Relaxed crystal structures

Zn3Si2S7 (P1), relaxed in r2SCAN:
{"group": "P1", "cell": {"a": 6.233, "b": 5.412, "c": 8.33, "alpha": 90.47, "beta": 100.83, "gamma": 64.16}, "sites": [["Si", "1a", 0, 0, 0], ["Si", "1a", 0.6995, 0.1634, 0.5731], ["Zn", "1a", 0.4522, 0.2871, 0.1398], ["Zn", "1a", 0.2655, 0.8904, 0.4222], ["Zn", "1a", 0.133, 0.4715, 0.7186], ["S", "1a", 0.1329, 0.1947, 0.1901], ["S", "1a", 0.5799, 0.4706, 0.3779], ["S", "1a", 0.9583, 0.7999, 0.4951], ["S", "1a", 0.4315, 0.0688, 0.6435], ["S", "1a", 0.8461, 0.323, 0.7869], ["S", "1a", 0.2943, 0.6518, 0.9337], ["S", "1a", 0.7379, 0.9036, 0.0565]]}

Zn3Si2S7 (C2221), relaxed in r2SCAN:
{"group": "C222_1", "cell": {"a": 33.414, "b": 5.525, "c": 5.404}, "sites": [["Zn", "4a", 0.2492, 0, 0], ["Zn", "4a", 0.104, 0, 0], ["Zn", "4a", 0.3941, 0, 0], ["Si", "4a", 0.9675, 0, 0], ["Si", "4a", 0.6775, 0, 0], ["S", "4b", 0, 0.7696, 0.25], ["S", "8c", 0.0658, 0.2398, 0.2703], ["S", "8c", 0.1442, 0.7364, 0.2338], ["S", "8c", 0.2108, 0.267, 0.2376]]}

Zn3Si2S7 (P42/mnm), relaxed in r2SCAN:
{"group": "P4_2/mnm", "cell": {"a": 5.426, "c": 34.833}, "sites": [["Zn", "4d", 0, 0.5, 0.25], ["Zn", "8h", 0, 0.5, 0.1099], ["Si", "4e", 0, 0, 0.0392], ["Si", "4e", 0, 0, 0.3201], ["S", "4f", 0.214, 0.214, 0], ["S", "8j", 0.7366, 0.7366, 0.4284], ["S", "8j", 0.2634, 0.2634, 0.1479], ["S", "8j", 0.7635, 0.7635, 0.288]]}
